Relaxed structures from a DFT study of these cases:
- N on O's site near the interface of amorphous HfO2 on amorphous InGaZn4O7
- N on O's site with added H near the interface of amorphous HfO2 on amorphous InGaZn4O7

They can include metastable forms and reference structures, such as a clean host or a free molecule. Learned potentials proposed many of the starting structures, and made any amorphous part.

A periodic cell (Ga11HHf40In11NO156Zn44), relaxed in r2SCAN:
264
Lattice="11 0 0 0 11 0 0 0 26.5684" pbc="T T T"
O 4.388 8.584 0.114
O 2.945 6.445 0.645
O 10.941 7.104 0.557
In 1.487 2.513 0.836
O 6.755 8.949 0.927
O 9.707 9.483 0.885
Zn 7.332 7.095 1.123
Zn 0.135 10.786 1.052
O 6.168 5.535 1.315
Zn 5.893 1.775 1.444
Zn 2.862 8.35 1.443
O 1.868 9.958 1.383
O 1.281 4.468 1.47
O 5.169 10.96 1.515
In 7.974 10.491 1.598
O 10.859 1.571 2.009
Zn 4.42 6 1.972
Zn 3.318 0.043 2.126
Zn 10.16 7.916 2.188
O 7.8 1.433 2.293
O 2.63 1.845 2.458
Zn 5.521 9.128 2.53
O 5.392 3.229 2.578
O 8.89 4.121 2.662
Zn 6.915 4.353 2.702
Ga 9.296 2.358 2.76
O 8.415 7.251 2.781
O 4.214 7.786 2.864
Zn 1.462 5.165 3.221
O 3.447 5.398 3.594
O 0.109 6.51 3.639
O 7.031 9.951 3.583
Zn 0.981 1.834 3.701
In 3.733 3.199 3.742
O 10.255 9.175 3.908
O 3.981 10.569 3.982
In 9.034 5.705 4.114
Zn 5.77 0.222 4.403
O 1.713 3.511 4.429
O 9.952 1.878 4.499
O 2.184 8.361 4.547
Zn 8.2 8.702 4.469
O 7.081 4.877 4.621
Ga 3.59 7.017 4.616
Zn 10.137 10.946 4.704
Ga 0.404 7.954 4.762
O 5.027 2.053 5.034
O 1.271 0.3 5.069
Ga 2.737 10.031 5.157
Zn 6.368 3.357 5.487
O 8.278 7.198 5.66
O 5.044 7.376 5.689
O 10.043 4.947 5.839
Zn 1.039 4.676 5.912
Zn 9.556 3.056 6.102
Zn 6.517 6.142 6.092
O 8.863 10.401 6.068
O 2.377 6.092 6.185
O 5.984 10.835 6.396
Ga 1.189 1.346 6.627
O 0.101 7.948 6.57
O 7.762 2.416 6.73
Zn 4.684 1.321 6.786
Zn 5.309 8.954 6.797
Ga 7.666 0.5 6.934
O 0.458 2.988 6.916
O 5.337 4.477 6.877
O 3.279 9.496 6.875
In 9.464 6.567 7.307
Zn 10.165 9.572 7.311
O 2.858 1.133 7.382
Zn 3.704 5.314 7.423
Zn 1.994 7.679 7.541
O 0.111 0.271 7.673
O 7.614 5.531 7.928
In 6.583 3.673 8.441
O 6.274 8.344 8.385
O 5.226 2.038 8.53
Ga 2.683 10.473 8.473
O 7.693 0.284 8.749
Zn 0.59 3.863 8.736
O 10.731 5.608 8.666
O 3.502 6.887 8.708
O 9.347 8.422 8.696
O 2.566 4.161 8.89
O 1.489 9.103 8.865
Zn 3.303 2.389 9.208
Ga 0.239 0.903 9.412
Zn 5.778 0.557 9.627
In 6.761 6.511 9.571
Zn 4.565 8.322 9.615
O 4.212 10.269 9.618
O 10.555 2.537 9.738
O 2.045 0.818 9.807
In 7.695 9.385 9.821
O 5.373 4.943 10.045
In 10.866 8.923 10.212
Zn 8.336 1.4 10.438
O 7.379 3.148 10.445
In 3.309 5.566 10.377
Ga 10.355 5.861 10.44
O 10.104 10.882 10.379
O 8.462 6.162 10.8
O 6.252 8.084 10.894
O 0.58 7.163 10.992
O 6.939 0.063 11.124
O 4.036 2.169 11.061
Zn 5.575 3.387 11.363
In 3.374 0.053 11.528
O 3.756 7.379 11.497
O 8.989 8.889 11.501
Zn 8.565 4.295 11.603
Zn 10.779 2.665 11.732
N 10.529 4.546 11.737
Zn 2.054 8.094 12.036
O 1.613 9.953 11.977
O 2.549 4.745 12.159
Zn 9.467 10.617 12.271
O 9.124 1.557 12.369
Zn 2.716 2.719 12.436
Zn 8.273 7.37 12.447
Ga 5.199 8.029 12.507
O 4.785 9.824 12.634
Zn 0.731 5.532 12.835
O 1 1.844 12.995
Zn 6.462 10.853 12.987
O 5.162 3.945 13.237
O 6.505 7.002 13.357
O 3.787 0.985 13.461
O 8.22 4.163 13.567
O 1.48 7.182 13.658
Zn 1.073 10.84 13.698
O 6.655 1.637 13.925
Ga 8.372 2.334 13.899
Zn 3.494 4.918 13.876
Zn 6.497 5.104 13.889
O 9.424 6.757 13.924
O 10.203 9.959 13.955
Zn 10.784 8.066 14.27
O 7.153 9.532 14.308
O 2.855 3.119 14.454
O 4.505 8.111 14.631
Zn 4.089 10.286 14.562
Hf 4.815 2.242 14.702
O 0.216 4.659 14.83
O 2.226 9.717 14.905
Hf 0.94 2.576 15.003
O 9.729 2.159 15.199
Hf 9.165 5.294 15.286
H 0.849 5.156 15.381
Hf 2.594 7.706 15.364
O 2.925 5.705 15.547
Hf 6.461 7.832 15.482
Hf 8.765 10.088 15.46
O 1.032 0.774 15.627
O 7.192 5.911 15.587
O 4.827 0.671 16.019
O 4.98 3.782 16.092
O 0.649 7.806 16.097
O 8.062 3.806 16.241
O 8.446 8.268 16.197
O 7.734 0.521 16.439
O 10.318 9.896 16.708
O 1.717 3.269 16.81
Hf 1.373 10.216 16.914
O 5.333 6.582 16.999
O 5.89 9.112 16.979
O 9.736 5.958 17.079
Hf 8.795 2.161 17.208
Hf 3.3 4.572 17.223
O 2.928 8.725 17.151
Hf 6.55 4.743 17.384
Hf 10.21 7.901 17.533
Hf 5.902 0.059 17.643
O 1.967 0.66 18.118
O 10.227 3.497 18.104
Hf 4.467 7.914 18.192
O 10.176 0.996 18.28
O 7.267 2.851 18.335
O 2.964 6.22 18.4
Hf 0.894 2.256 18.527
O 4.875 4.279 18.542
O 7.649 5.83 18.749
O 0.535 9.206 18.661
O 8.84 8.627 18.945
O 4.721 9.912 18.923
O 7.492 0.242 18.972
O 5.12 1.499 19.207
O 2.311 3.79 19.19
Hf 9.536 5.1 19.196
O 0.164 6.634 19.179
Hf 9.338 10.597 19.566
O 5.615 7.431 19.838
Hf 4.194 3.234 20.122
Hf 1.789 5.645 20.111
Hf 7.196 1.993 20.297
Hf 7.661 7.677 20.289
O 8.614 3.639 20.419
O 0.614 2.002 20.53
Hf 1.137 8.859 20.487
Hf 4.384 10.986 20.549
O 2.419 10.367 20.63
O 2.702 7.537 20.694
O 8.963 1.127 20.818
O 10.909 4.646 20.777
O 8.948 6.384 20.96
O 10.855 10.366 21.045
O 5.902 3.406 21.126
O 3.359 1.681 21.198
O 3.519 4.935 21.229
O 8.334 9.514 21.281
O 6.177 0.513 21.426
Hf 9.982 2.74 21.592
Hf 4.692 7.359 21.691
Hf 1.589 0.789 21.888
O 4.727 9.432 21.863
O 10.956 7.939 22.046
O 6.713 7.961 22.163
O 1.381 5.873 22.342
Hf 10.18 5.882 22.502
O 5.743 5.861 22.634
O 7.858 2.522 22.696
Hf 6.612 10.016 22.701
O 1.676 3.117 22.899
Hf 9.911 9.852 22.868
O 10.814 1.125 22.973
Hf 6.532 4.048 22.998
O 1.552 9.684 23.002
O 10.28 3.922 23.239
Hf 2.879 4.566 23.159
O 3.581 7.315 23.381
O 8.26 5.462 23.468
Hf 1.541 7.656 23.465
O 4.599 3.451 23.627
O 8.292 10.867 23.557
O 2.398 0.922 23.801
O 8.854 8.237 23.773
Hf 7.105 7.068 24.106
O 5.723 0.589 24.233
Hf 0.485 2.441 24.521
O 10.947 6.704 24.488
O 6.079 8.887 24.497
Hf 7.745 1.476 24.662
O 2.432 5.661 24.83
O 10.751 9.69 24.781
Hf 4.07 1.845 24.864
Zn 9.111 4.125 24.933
O 7.161 3.547 24.995
Hf 1.831 10.394 25.036
O 9.523 2.074 25.153
O 5.596 6.086 25.247
O 2.12 8.374 25.288
O 2.377 2.921 25.534
Hf 3.904 7.123 25.472
Hf 9.842 8.092 25.659
O 3.663 0.002 25.787
O 10.964 4.096 25.754
O 8.175 7.004 25.918
O 0.818 0.881 26.052
Hf 5.559 10.154 26.073
O 7.286 0.351 26.314
Zn 5.894 4.377 26.289
O 5.08 2.585 26.397
Hf 1.08 5.637 26.406

A periodic cell (Ga11HHf40In11NO156Zn44, charge +4, net moment 2 μB), relaxed in HSE06:
264
Lattice="11 0 0 0 11 0 0 0 26.5684" pbc="T T T"
O 4.421 8.582 0.095
O 10.976 7.154 0.595
O 2.924 6.438 0.685
In 1.474 2.548 0.786
O 9.685 9.556 0.849
O 6.799 8.958 0.893
Zn 0.154 10.813 0.973
Zn 7.345 7.08 1.064
O 6.202 5.514 1.292
Zn 2.837 8.386 1.285
O 1.207 4.487 1.408
Zn 5.79 1.827 1.461
O 1.846 9.971 1.491
In 7.939 10.559 1.546
O 5.159 10.978 1.497
Zn 4.439 5.899 1.934
O 10.812 1.593 1.952
Zn 3.312 0.069 2.145
Zn 10.114 8.073 2.12
O 7.722 1.458 2.312
Zn 5.528 9.159 2.418
O 2.58 1.907 2.463
O 5.195 3.339 2.538
O 8.842 4.064 2.658
Zn 6.858 4.274 2.663
O 8.497 7.184 2.739
Ga 9.261 2.31 2.772
Zn 1.612 5.566 2.827
O 4.301 7.732 2.78
Zn 0.939 1.671 3.575
O 7.058 9.921 3.559
O 3.334 5.411 3.727
In 3.666 3.136 3.842
O 10.261 9.069 3.939
O 0.232 6.236 3.985
O 3.969 10.447 3.961
In 8.961 5.606 4.066
Zn 8.164 8.557 4.296
Zn 5.749 0.096 4.43
Ga 3.734 7.173 4.445
O 9.934 1.805 4.514
O 7.012 4.797 4.582
O 2.189 8.255 4.643
Ga 0.394 7.893 4.829
Zn 10.156 10.856 4.859
O 1.256 0.254 4.952
O 5.038 1.963 4.988
O 1.734 3.064 4.958
Ga 2.677 10.012 5.136
Zn 0.825 4.821 5.428
Zn 6.394 3.24 5.465
O 8.135 7.111 5.56
O 9.884 4.8 5.848
O 4.899 7.351 5.829
Zn 6.386 6.064 6.001
Zn 9.447 2.93 6.124
Ga 1.351 1.688 6.282
O 9.013 10.385 6.36
O 5.955 10.737 6.434
O 10.943 7.9 6.602
Zn 4.665 1.27 6.767
O 7.693 2.299 6.751
O 5.286 4.436 6.773
O 1.919 5.708 6.755
O 3.156 9.716 6.898
Ga 7.627 0.396 6.986
Zn 5.065 8.954 6.975
In 9.273 6.504 7.173
O 2.841 1.417 7.309
Zn 3.593 4.99 7.272
O 0.473 0.317 7.441
O 0.181 2.841 7.42
Zn 10.453 9.604 7.467
O 7.503 5.496 7.964
Zn 1.47 7.36 7.974
Zn 0.953 4.528 8.202
Ga 2.273 10.704 8.303
In 6.442 3.716 8.446
O 5.171 2.074 8.512
O 10.78 5.995 8.592
O 7.505 0.159 8.797
Ga 0.196 1.568 8.808
O 5.884 8.373 8.755
O 0.993 9.239 8.825
O 2.729 4.225 8.946
O 8.836 7.839 8.958
Zn 3.243 2.366 9.194
O 2.929 7.226 9.316
Zn 5.586 0.451 9.439
O 3.826 10.537 9.475
In 6.756 6.557 9.631
O 1.707 1.089 9.714
Zn 4.184 8.606 9.764
In 7.572 9.366 9.875
O 9.882 1.225 10.042
O 5.333 5.022 9.986
Ga 9.866 6.653 10.026
O 0.01 3.672 10.106
H 9.771 0.215 10.211
O 7.193 3.13 10.432
In 3.295 5.585 10.492
Zn 7.874 1.355 10.604
In 0.395 9.162 10.776
O 9.462 9.918 10.806
O 8.453 5.848 10.892
O 3.879 2.207 11.127
O 6.54 10.996 11.131
N 10.51 3.767 11.222
O 0.046 7.197 11.284
O 6.903 7.942 11.319
Zn 5.453 3.45 11.375
In 3.453 0.127 11.54
Zn 8.457 4.06 11.594
O 4.347 9.133 11.72
Zn 10.566 1.779 11.936
O 2.106 4.783 12.09
O 1.752 9.973 12.055
O 4.061 6.605 12.231
Zn 2.451 2.882 12.258
O 8.796 1.424 12.496
Zn 2.76 8.24 12.476
Zn 8.255 6.992 12.565
Ga 5.408 7.865 12.632
Zn 8.866 10.388 12.565
Zn 0.544 5.813 12.827
O 1.07 1.671 12.997
Zn 6.23 0.129 13.063
O 5.137 3.974 13.21
O 4.311 0.503 13.443
O 8.292 4.112 13.513
Zn 3.539 5.165 13.573
O 6.625 6.901 13.657
O 1.597 7.348 13.66
O 9.725 6.556 13.763
O 10.287 9.856 13.814
O 7.494 9.87 13.857
Zn 1.043 10.8 13.875
O 6.601 1.818 14.064
Zn 6.527 4.918 14.084
Ga 8.339 2.338 14.166
O 2.958 2.989 14.23
Zn 10.826 8.076 14.344
O 10.963 4.218 14.546
O 4.658 8.338 14.542
Hf 4.809 2.285 14.76
Hf 1.152 2.677 14.994
O 2.224 9.7 15.028
Zn 4.139 10.231 14.983
O 9.492 1.4 15.269
Hf 9.358 5.16 15.322
O 3.146 5.726 15.408
Hf 8.852 10.234 15.409
Hf 2.55 7.654 15.508
Hf 6.5 7.67 15.648
O 1.073 0.858 15.685
O 7.334 5.748 15.722
O 8.423 8.298 16.015
O 8.299 3.542 16.071
O 5.126 3.793 16.055
O 0.67 7.534 16.104
O 4.751 0.757 16.153
O 7.591 0.355 16.501
O 10.443 9.748 16.529
O 1.899 3.334 16.753
O 5.836 9.116 16.944
O 5.369 6.582 17.001
Hf 1.403 10.33 17.005
O 9.775 5.914 17.126
Hf 3.421 4.67 17.156
O 2.926 8.79 17.224
Hf 8.819 1.941 17.287
Hf 6.67 4.632 17.431
Hf 10.24 7.887 17.533
Hf 5.918 0.081 17.689
O 10.258 3.405 18.085
O 2.103 0.741 18.162
O 10.324 0.866 18.213
Hf 4.503 7.949 18.23
O 7.346 2.902 18.321
O 3.003 6.28 18.301
Hf 0.985 2.313 18.5
O 4.936 4.289 18.499
O 0.458 9.282 18.677
O 7.698 5.805 18.758
O 7.645 0.4 18.921
O 8.805 8.644 18.855
O 4.83 9.886 18.988
O 2.371 3.838 19.148
O 5.199 1.498 19.221
Hf 9.592 5.073 19.185
O 0.238 6.705 19.178
Hf 9.422 10.566 19.59
O 5.664 7.412 19.835
Hf 4.237 3.237 20.087
Hf 1.849 5.664 20.082
Hf 7.71 7.663 20.26
Hf 7.271 2.005 20.351
O 8.692 3.641 20.414
O 0.691 2.01 20.483
Hf 1.183 8.842 20.468
O 2.779 7.543 20.633
O 2.476 10.347 20.605
Hf 4.439 10.996 20.572
O 10.994 4.66 20.729
O 9.065 1.132 20.808
O 9.032 6.389 20.909
O 5.94 3.441 21.084
O 10.937 10.365 21.055
O 3.408 1.689 21.173
O 3.55 4.932 21.198
O 8.421 9.497 21.241
O 6.255 0.492 21.403
Hf 10.083 2.738 21.554
Hf 4.743 7.389 21.691
Hf 1.642 0.779 21.846
O 4.774 9.446 21.883
O 0.009 7.953 22.052
O 6.774 7.969 22.134
O 1.426 5.903 22.325
Hf 10.231 5.883 22.459
O 7.844 2.504 22.635
O 5.768 5.89 22.651
Hf 6.657 10.007 22.701
O 10.877 1.135 22.934
O 1.71 3.146 22.875
Hf 9.951 9.861 22.852
Hf 6.559 4.065 22.956
O 1.641 9.677 22.987
Hf 2.921 4.582 23.125
O 10.319 3.934 23.192
O 8.303 5.479 23.417
O 3.612 7.328 23.378
Hf 1.577 7.67 23.471
O 8.334 10.869 23.53
O 4.631 3.463 23.601
O 2.438 0.945 23.762
O 8.892 8.257 23.772
Hf 7.151 7.067 24.084
O 5.751 0.574 24.204
Hf 0.527 2.446 24.476
O 10.989 6.707 24.518
O 6.113 8.881 24.477
Hf 7.772 1.487 24.614
O 10.813 9.684 24.75
Hf 4.097 1.858 24.832
O 2.476 5.673 24.823
O 7.197 3.554 24.933
Zn 9.14 4.12 24.877
Hf 1.879 10.41 24.976
O 9.556 2.081 25.09
O 5.635 6.108 25.249
O 2.156 8.384 25.303
Hf 3.94 7.116 25.449
O 2.407 2.92 25.52
Hf 9.865 8.117 25.639
O 10.992 4.097 25.709
O 3.692 0.005 25.753
O 8.226 6.995 25.893
O 0.865 0.889 26.02
Hf 5.588 10.168 26.019
Zn 5.939 4.377 26.226
O 7.295 0.366 26.27
Hf 1.048 5.673 26.303
O 5.12 2.595 26.36

A periodic cell (Ga11HHf40In11NO156Zn44, charge +4, net moment 2 μB), relaxed in HSE06:
264
Lattice="11 0 0 0 11 0 0 0 26.5684" pbc="T T T"
O 4.411 8.588 0.092
O 10.977 7.153 0.599
O 2.91 6.454 0.693
In 1.522 2.531 0.784
O 6.796 8.95 0.92
O 9.704 9.555 0.865
Zn 0.183 10.808 0.984
Zn 7.347 7.074 1.079
O 6.211 5.495 1.323
Zn 2.835 8.404 1.288
O 1.221 4.47 1.383
Zn 5.835 1.827 1.452
In 7.955 10.55 1.541
O 5.191 10.985 1.485
O 1.849 9.974 1.593
Zn 4.453 5.943 1.911
O 10.863 1.591 1.965
Zn 3.351 0.093 2.108
Zn 10.127 8.065 2.125
O 7.766 1.444 2.314
O 2.615 1.915 2.475
Zn 5.537 9.19 2.458
O 5.284 3.262 2.634
O 8.877 4.054 2.685
Zn 6.895 4.272 2.697
Ga 9.302 2.3 2.77
Zn 1.645 5.561 2.789
O 8.518 7.161 2.762
O 4.322 7.739 2.784
Zn 0.977 1.677 3.606
O 7.092 9.922 3.592
O 3.362 5.394 3.707
In 3.706 3.123 3.876
O 10.292 9.054 3.949
O 4.064 10.457 3.924
O 0.277 6.209 3.978
In 9.014 5.587 4.097
Zn 8.185 8.524 4.287
Ga 3.765 7.14 4.436
Zn 5.824 0.141 4.46
O 9.979 1.79 4.511
O 7.06 4.782 4.626
O 2.226 8.241 4.621
Ga 0.431 7.868 4.823
Zn 10.216 10.835 4.854
O 1.322 0.247 5.005
O 1.807 3.023 4.996
Ga 2.741 9.993 5.042
O 5.055 1.949 5.088
Zn 0.903 4.803 5.426
Zn 6.374 3.271 5.527
O 8.18 7.105 5.597
O 4.946 7.334 5.803
O 9.948 4.79 5.88
Zn 6.437 6.068 6.015
Zn 9.525 2.91 6.127
Ga 1.447 1.651 6.347
O 9.143 10.486 6.417
O 6.099 10.751 6.493
O 10.984 7.861 6.584
O 7.75 2.346 6.812
O 1.94 5.677 6.775
O 3.332 9.727 6.779
Zn 4.721 1.193 6.852
O 5.332 4.515 6.878
Zn 5.205 8.944 6.899
Ga 7.728 0.458 7.011
In 9.341 6.499 7.209
O 0.227 2.719 7.395
O 2.897 1.369 7.456
Zn 3.693 5.293 7.501
O 0.653 0.223 7.595
Zn 10.407 9.481 7.564
Zn 1.48 7.274 8.001
O 7.569 5.57 8.07
Zn 0.943 4.449 8.18
Ga 2.339 10.471 8.16
O 5.303 2.022 8.532
In 6.524 3.707 8.468
O 10.826 5.961 8.647
O 5.945 8.44 8.674
O 1.146 9.105 8.839
O 7.948 0.196 8.889
Ga 0.255 1.504 8.905
O 9.201 8.176 8.871
O 2.698 4.235 8.982
O 3.258 7.012 9.005
H 8.915 0.282 9.177
Zn 3.241 2.406 9.174
O 3.635 10.538 9.543
O 10.238 3.378 9.675
In 6.621 6.517 9.666
Zn 4.192 8.588 9.716
Zn 5.229 0.714 9.876
In 7.465 9.328 9.931
O 10.154 0.475 10.031
O 5.298 4.935 10
Ga 10.028 6.844 10.049
O 1.555 1.741 10.161
O 7.241 3.168 10.486
In 3.231 5.561 10.52
In 10.98 9.499 10.567
Zn 7.787 1.388 10.826
N 10.24 3.499 10.9
O 8.531 6.11 10.864
O 4.017 2.052 11.082
O 0.398 7.451 11.091
O 6.48 10.946 11.111
O 6.449 7.906 11.2
Zn 5.447 3.454 11.407
O 9.013 9.079 11.372
Zn 8.471 4.307 11.568
In 3.201 0.009 11.672
Zn 10.681 1.525 11.704
O 3.906 8.955 11.674
Zn 2.208 2.775 11.875
O 1.958 4.675 12.029
O 1.374 10.086 11.992
Zn 2.134 8.123 12.07
O 3.908 6.431 12.284
O 8.874 1.3 12.439
Zn 8.227 7.38 12.468
Ga 5.1 7.792 12.648
Zn 8.789 10.357 12.74
O 0.988 1.7 13.039
Zn 6.151 0.028 13.123
Zn 0.55 5.623 13.086
O 5.177 3.982 13.226
O 4.267 0.436 13.423
O 8.302 4.099 13.465
Zn 3.441 4.987 13.593
O 6.588 7.018 13.564
O 1.49 7.295 13.648
O 9.656 6.59 13.701
O 6.592 1.788 13.941
Zn 0.915 10.853 13.917
Ga 8.335 2.311 14.03
Zn 6.549 5.046 13.964
O 7.368 9.833 14.035
O 10.201 9.89 13.996
O 2.962 2.978 14.161
Zn 10.755 8.071 14.346
O 10.99 4.296 14.534
O 4.576 8.34 14.518
Hf 4.813 2.327 14.716
Hf 1.164 2.693 14.959
O 2.169 9.766 14.961
Zn 4.08 10.261 15.031
O 9.436 1.484 15.238
Hf 9.307 5.229 15.283
O 3.075 5.734 15.408
Hf 2.581 7.696 15.361
O 7.302 5.816 15.637
Hf 6.513 7.75 15.577
Hf 8.816 10.241 15.551
O 1.005 0.911 15.74
O 5.084 3.805 16.038
O 8.436 8.296 16.043
O 4.748 0.799 16.116
O 8.25 3.662 16.092
O 0.693 7.718 16.099
O 7.591 0.448 16.582
O 1.916 3.335 16.738
O 10.37 9.845 16.728
O 5.379 6.626 16.945
O 5.85 9.171 16.911
Hf 1.401 10.282 16.974
O 9.786 5.953 17.058
O 3.004 8.8 17.085
Hf 8.823 2.06 17.236
Hf 3.391 4.705 17.164
Hf 6.654 4.665 17.374
Hf 10.302 7.874 17.575
Hf 5.88 0.123 17.698
O 10.281 3.466 18.025
O 2.053 0.7 18.16
Hf 4.509 7.966 18.179
O 10.228 0.955 18.286
O 7.308 2.888 18.292
O 3.015 6.316 18.357
Hf 0.967 2.3 18.468
O 4.931 4.325 18.479
O 7.701 5.81 18.701
O 0.664 9.157 18.662
O 8.87 8.635 18.905
O 7.51 0.31 19.032
O 4.769 9.913 18.971
O 2.348 3.86 19.136
O 0.187 6.607 19.136
O 5.165 1.528 19.22
Hf 9.582 5.077 19.156
Hf 9.334 10.608 19.597
O 5.648 7.433 19.824
Hf 4.226 3.28 20.069
Hf 1.818 5.671 20.097
Hf 7.23 2.013 20.343
Hf 7.696 7.674 20.259
O 8.677 3.622 20.368
O 0.649 2.044 20.465
Hf 1.203 8.915 20.532
Hf 4.427 0.028 20.576
O 2.719 7.537 20.729
O 2.471 10.421 20.664
O 10.947 4.669 20.753
O 9.002 1.136 20.852
O 8.979 6.37 20.909
O 10.873 10.378 21.027
O 5.927 3.469 21.082
O 3.399 1.748 21.151
O 3.515 4.92 21.225
O 8.359 9.508 21.262
O 6.203 0.544 21.462
Hf 10.036 2.751 21.553
Hf 4.726 7.386 21.689
Hf 1.634 0.881 21.851
O 4.782 9.444 21.853
O 10.982 7.923 22.041
O 6.76 7.947 22.14
O 1.397 5.859 22.353
Hf 10.197 5.886 22.451
O 7.837 2.539 22.65
O 5.731 5.893 22.679
Hf 6.661 9.996 22.674
O 1.66 3.069 22.853
Hf 9.953 9.869 22.858
O 10.863 1.125 22.962
Hf 6.521 4.071 22.965
O 1.544 9.656 22.961
Hf 2.867 4.521 23.135
O 10.286 3.929 23.204
O 8.277 5.484 23.431
O 3.614 7.381 23.393
Hf 1.57 7.644 23.452
O 8.321 10.877 23.531
O 4.599 3.452 23.608
O 2.531 0.885 23.718
O 8.884 8.263 23.779
Hf 7.136 7.078 24.099
O 5.727 0.604 24.254
Hf 0.447 2.467 24.502
O 10.983 6.719 24.525
O 6.118 8.903 24.473
Hf 7.749 1.486 24.611
Hf 4.091 1.844 24.849
O 2.469 5.678 24.812
O 10.784 9.716 24.771
O 7.153 3.55 24.947
Zn 9.087 4.149 24.884
Hf 1.861 10.412 24.932
O 9.517 2.093 25.134
O 5.627 6.127 25.282
O 2.134 8.4 25.289
Hf 3.924 7.127 25.442
O 2.357 2.936 25.468
Hf 9.864 8.124 25.639
O 10.936 4.133 25.706
O 3.658 0.01 25.798
O 8.223 7.003 25.906
O 0.87 0.89 26.013
Hf 5.576 10.175 26.028
Zn 5.912 4.383 26.242
O 7.293 0.367 26.277
Hf 1.032 5.674 26.292
O 5.053 2.626 26.41
